Relaxed surfaces of CdS2 (P21/c)

Miller indices refer to the conventional cell with roughly a = 10.3 Å, b = 6.3 Å, c = 6.3 Å, beta = 112.1°. A slab's termination, or an adsorbate's site, needn't be the most stable one. Unless it was free, the lattice is the bulk crystal's, which may come from another functional.

A (100) slab (12 Cd and 24 S atoms), relaxed in r2SCAN+rVV10:
36
Lattice="6.3114 0 0 0 6.3319 0 0 0 31.3734" pbc="T T F"
S 0.587 3.124 7.06
S 2.569 6.29 7.06
Cd 3.003 2.452 7.911
Cd 0.153 5.618 7.911
S 5.696 1.877 8.241
S 3.771 5.043 8.241
S 2.53 1.788 10.382
S 0.626 4.954 10.382
Cd 6.255 2.385 10.854
Cd 3.212 5.551 10.854
S 3.75 3.007 11.544
S 5.717 6.173 11.544
S 0.596 2.987 13.473
S 2.56 6.153 13.473
Cd 3.156 2.341 14.097
Cd -0.001 5.507 14.097
S 5.708 1.763 14.654
S 3.759 4.929 14.654
S 2.553 2.288 16.719
S 0.603 5.454 16.719
Cd 0.001 1.711 17.276
Cd 3.155 4.877 17.276
S 3.751 1.064 17.9
S 5.716 4.23 17.9
S 0.594 1.045 19.829
S 2.562 4.211 19.829
Cd 3.1 1.667 20.519
Cd 0.056 4.833 20.519
S 5.685 2.263 20.992
S 3.782 5.429 20.992
S 2.541 2.175 23.133
S 0.615 5.341 23.133
Cd 6.159 1.599 23.462
Cd 3.309 4.765 23.462
S 3.742 0.928 24.314
S 5.725 4.094 24.314

A (010) slab (12 Cd and 24 S atoms), relaxed in r2SCAN+rVV10:
36
Lattice="6.3319 0 0 2.4058 9.516 0 0 0 25.0672" pbc="T T F"
S 3.812 2.446 7.09
S 6.223 5.702 7.096
S 8.18 8.848 7.085
Cd 2.311 6.396 7.928
Cd 6.183 3.159 7.955
Cd 5.753 9.486 7.965
S 2.545 3.679 8.216
S 0.646 0.566 8.276
S 4.974 6.899 8.279
S 3.804 0.645 10.432
S 5.663 3.771 10.414
S 1.782 6.995 10.412
Cd 3.038 3.206 10.811
Cd 0.091 0.064 10.862
Cd 5.547 6.428 10.904
S 6.914 2.611 11.604
S 3.011 5.794 11.58
S 4.997 8.947 11.607
S 3.748 2.611 13.463
S 6.177 5.794 13.487
S 8.163 8.947 13.46
Cd 3.257 0.064 14.205
Cd 2.381 6.428 14.163
Cd 6.203 3.206 14.256
S 0.638 0.645 14.636
S 2.497 3.771 14.653
S 4.948 6.995 14.655
S 3.812 0.566 16.791
S 1.808 6.899 16.788
S 5.711 3.679 16.852
Cd 3.017 3.159 17.112
Cd 5.477 6.396 17.139
Cd 2.587 9.486 17.102
S 0.646 2.446 17.977
S 3.057 5.702 17.971
S 5.014 8.848 17.982

A (001) slab (12 Cd and 24 S atoms), relaxed in r2SCAN+rVV10:
36
Lattice="6.3114 0 0 0 10.2941 0 0 0 26.2193" pbc="T T F"
S 5.581 4.356 7.181
S 0.618 5.888 7.68
S 2.517 2.351 7.862
Cd 2.995 4.841 7.885
Cd 0.026 2.523 8.867
S 5.661 9.052 9.307
S 3.72 1.974 9.533
S 0.62 0.204 10.125
S 3.784 5.782 10.149
Cd 0.041 6.659 10.175
Cd 3.292 9.749 10.164
S 2.546 7.303 10.841
S 0.622 4.043 10.904
Cd 3.151 3.544 11.665
S 5.725 3.312 12.435
Cd 0.055 0.741 12.677
S 3.814 10.21 12.675
S 5.728 6.989 12.909
S 2.572 1.463 13.311
Cd 3.211 7.711 13.542
S 0.658 8.536 13.544
S 2.569 5.141 13.785
Cd 6.307 4.908 14.554
S 3.777 4.409 15.315
S 5.701 1.15 15.379
Cd 3.197 1.794 16.044
S 0.628 2.67 16.071
S 3.775 8.248 16.094
Cd 0.137 8.998 16.055
S 0.565 6.478 16.686
S 2.505 9.695 16.912
Cd 3.182 5.929 17.352
Cd 6.15 3.611 18.335
S 5.673 6.102 18.358
S 3.774 2.564 18.539
S 2.425 4.096 19.038
